Relaxed surfaces of Sr2Ga (Pnma)

Miller indices refer to the conventional cell with roughly a = 7.7 Å, b = 5.4 Å, c = 10.0 Å. A slab's termination, or an adsorbate's site, needn't be the most stable one. Unless it was free, the lattice is the bulk crystal's, which may come from another functional.

A (100) slab (8 Ga and 16 Sr atoms), relaxed in PBEsol with the first 9 atoms held:
24
Lattice="5.3353 0 0 0 10.0134 0 0 0 29.8282" pbc="T T F"
Sr 1.334 5.738 12.937
Ga 1.334 8.911 13.588
Ga 4.002 3.904 13.761
Sr 4.002 0.731 14.412
Sr 4.002 6.817 15.416
Sr 1.334 3.196 15.79
Sr 1.334 9.282 16.795
Ga 1.334 6.109 17.446
Ga 4.002 1.103 17.619
Sr 4.002 6.502 7.724
Sr 1.334 2.981 8.111
Sr 1.334 9.213 8.979
Ga 1.334 5.977 9.55
Ga 4.002 1.1 9.578
Sr 4.002 4.192 10.629
Sr 4.002 8.229 11.509
Sr 1.334 1.705 11.868
Sr 4.002 4.227 18.041
Sr 4.002 7.822 19.041
Sr 1.334 1.753 19.603
Ga 1.334 8.627 20.46
Ga 4.002 3.18 20.923
Sr 1.334 5.389 20.991
Sr 4.002 0.074 21.874

A (100) slab (8 Ga and 16 Sr atoms), relaxed in PBEsol with the first 10 atoms held:
24
Lattice="5.3353 0 0 0 10.0134 0 0 0 31.2067" pbc="T T F"
Sr 1.334 5.738 12.937
Ga 1.334 8.911 13.588
Ga 4.002 3.904 13.761
Sr 4.002 0.731 14.412
Sr 4.002 6.817 15.416
Sr 1.334 3.196 15.79
Sr 1.334 9.282 16.795
Ga 1.334 6.109 17.446
Ga 4.002 1.103 17.619
Sr 4.002 4.275 18.27
Sr 4.002 7.07 7.857
Sr 1.334 9.834 9.4
Ga 1.334 6.514 9.725
Sr 4.002 4.179 10.295
Ga 4.002 1.039 10.852
Sr 4.002 8.016 11.599
Sr 1.334 2.028 12.259
Sr 4.002 7.985 18.947
Sr 1.334 1.997 19.607
Ga 1.334 8.975 20.354
Sr 1.334 5.834 20.912
Ga 4.002 3.499 21.482
Sr 4.002 0.179 21.806
Sr 1.334 2.944 23.35

A (001) slab (8 Ga and 16 Sr atoms), relaxed in PBEsol:
24
Lattice="5.3353 0 0 0 7.7163 0 0 0 34.0415" pbc="T T F"
Sr 1.334 7.394 7.681
Sr 4.002 2.717 8.616
Ga 4.002 5.965 8.734
Ga 1.334 1.695 10.398
Sr 1.334 4.961 10.361
Sr 4.002 7.622 11.381
Sr 4.002 3.79 12.757
Ga 1.334 5.783 13.479
Sr 1.334 1.29 13.77
Sr 4.002 6.613 15.284
Ga 4.002 2.101 15.591
Sr 1.334 4.118 16.338
Sr 1.334 0.259 17.704
Ga 4.002 5.959 18.45
Sr 4.002 2.755 18.758
Sr 1.334 5.148 20.272
Ga 1.334 1.925 20.562
Sr 4.002 7.648 21.284
Sr 4.002 3.764 22.661
Ga 1.334 5.553 23.644
Sr 1.334 1.103 23.68
Ga 4.002 2.107 25.307
Sr 4.002 6.575 25.426
Sr 1.334 3.536 26.361

A (101) slab (8 Ga and 16 Sr atoms), relaxed in PBEsol with the first 9 atoms held:
24
Lattice="5.3353 0 0 0 12.6415 0 0 0 27.1977" pbc="T T F"
Ga 1.334 8.319 12.04
Sr 4.002 11.093 12.21
Sr 1.334 5.001 12.507
Sr 4.002 2.207 12.919
Ga 1.334 0.251 13.386
Sr 4.002 7.369 13.812
Sr 1.334 9.982 14.806
Ga 4.002 4.459 15.233
Sr 1.334 2.503 15.699
Sr 4.002 2.232 7.613
Sr 1.334 5.217 8.712
Sr 1.334 10.548 9.327
Ga 4.002 12.405 9.445
Ga 4.002 4.191 10.239
Sr 4.002 7.609 10.239
Sr 1.334 1.543 10.333
Sr 1.334 6.397 16.227
Sr 4.002 12.151 16.28
Ga 4.002 8.803 16.722
Ga 1.334 0.438 18.01
Ga 1.334 4.13 18.43
Sr 1.334 9.876 18.57
Sr 4.002 6.136 18.727
Sr 4.002 2.285 18.783

A (011) slab (12 Ga and 24 Sr atoms), relaxed in PBEsol:
36
Lattice="7.7163 0 0 0 11.3461 0 0 0 28.8745" pbc="T T F"
Sr 0.866 0.18 7.869
Sr 2.992 5.853 7.869
Sr 5.396 2.658 8.686
Sr 6.179 8.332 8.686
Ga 2.163 2.943 9.326
Ga 1.695 8.616 9.326
Ga 5.262 5.495 10.179
Ga 6.313 11.168 10.179
Sr 0.739 5.628 10.563
Sr 3.119 11.301 10.563
Sr 0.012 2.14 11.827
Sr 3.846 7.813 11.827
Sr 3.715 3.502 12.316
Sr 0.144 9.175 12.316
Sr 5.151 0.048 13.635
Sr 6.423 5.721 13.635
Ga 1.949 0.292 13.82
Ga 1.909 5.965 13.82
Ga 5.808 2.872 15.054
Ga 5.767 8.545 15.054
Sr 1.293 3.116 15.24
Sr 2.565 8.789 15.24
Sr 4.002 5.336 16.559
Sr 7.573 11.009 16.559
Sr 3.871 1.024 17.047
Sr 7.704 6.697 17.047
Sr 6.977 3.21 18.312
Sr 4.597 8.883 18.312
Ga 2.454 3.342 18.696
Ga 1.404 9.015 18.696
Ga 6.022 0.222 19.549
Ga 5.553 5.895 19.549
Sr 1.538 0.506 20.188
Sr 2.32 6.179 20.188
Sr 4.725 2.985 21.006
Sr 6.85 8.658 21.006

A (102) slab (12 Ga and 24 Sr atoms), relaxed in PBEsol with the first 12 atoms held:
36
Lattice="5.3353 0 0 0 18.3965 0 0 0 27.5557" pbc="T T F"
Sr 4.002 7.801 11.9
Sr 1.334 10.596 11.97
Sr 4.002 13.263 12.414
Sr 4.002 2.635 12.773
Sr 4.002 17.254 13.352
Ga 1.334 0.946 13.863
Ga 4.002 10.289 13.957
Ga 1.334 14.581 14.113
Ga 4.002 5.528 14.207
Sr 1.334 7.616 14.718
Sr 1.334 3.838 15.297
Sr 1.334 11.606 15.656
Sr 4.002 0.766 7.747
Sr 1.334 3.871 7.709
Sr 4.002 6.722 8.405
Sr 4.002 14.609 8.538
Sr 4.002 10.679 9.139
Ga 4.002 3.536 9.51
Ga 1.334 12.819 9.712
Ga 1.334 8.137 9.789
Ga 4.002 17.337 10.224
Sr 1.334 1.041 10.545
Sr 1.334 15.73 11.062
Sr 1.334 5.093 11.299
Sr 4.002 14.228 16.039
Sr 1.334 16.995 16.14
Sr 4.002 1.228 16.776
Sr 4.002 8.758 16.887
Ga 1.334 7.038 17.778
Sr 4.002 5.012 18.022
Ga 1.334 2.551 18.087
Ga 4.002 11.774 18.12
Ga 4.002 16.547 18.262
Sr 1.334 14.096 18.881
Sr 1.334 9.962 19.341
Sr 1.334 18.158 19.673

A (100) slab (16 Ga and 32 Sr atoms), relaxed in PBEsol:
48
Lattice="5.3353 0 0 0 20.0268 0 0 0 31.2067" pbc="T T F"
Sr 4.002 6.671 7.884
Sr 1.334 3.186 8.15
Sr 1.334 19.29 8.607
Sr 1.334 9.657 9.404
Ga 4.002 1.279 9.474
Ga 1.334 6.212 9.695
Sr 4.002 14.549 10.317
Ga 1.334 16.649 10.36
Ga 4.002 11.148 10.696
Sr 4.002 4.207 10.753
Sr 4.002 18.305 11.458
Sr 4.002 8.065 11.576
Sr 1.334 1.575 11.715
Sr 1.334 12.166 12.131
Sr 1.334 5.717 12.997
Sr 1.334 15.775 13.311
Ga 1.334 8.982 13.522
Ga 1.334 18.916 13.622
Ga 4.002 13.873 13.701
Ga 4.002 4.011 13.927
Sr 4.002 10.714 14.308
Sr 4.002 0.775 14.411
Sr 4.002 6.91 15.354
Sr 4.002 16.918 15.493
Sr 1.334 3.109 15.714
Sr 1.334 13.116 15.853
Sr 1.334 19.252 16.795
Sr 1.334 9.313 16.898
Ga 1.334 16.015 17.28
Ga 1.334 6.154 17.506
Ga 4.002 1.111 17.585
Ga 4.002 11.045 17.685
Sr 4.002 4.251 17.896
Sr 4.002 14.31 18.21
Sr 4.002 7.861 19.076
Sr 4.002 18.452 19.491
Sr 1.334 11.962 19.631
Sr 1.334 1.722 19.749
Ga 1.334 8.878 20.51
Sr 1.334 15.82 20.454
Ga 4.002 3.378 20.846
Sr 1.334 5.478 20.889
Ga 4.002 13.814 21.512
Ga 1.334 18.748 21.733
Sr 4.002 10.369 21.802
Sr 4.002 0.737 22.6
Sr 4.002 16.84 23.056
Sr 1.334 13.356 23.323
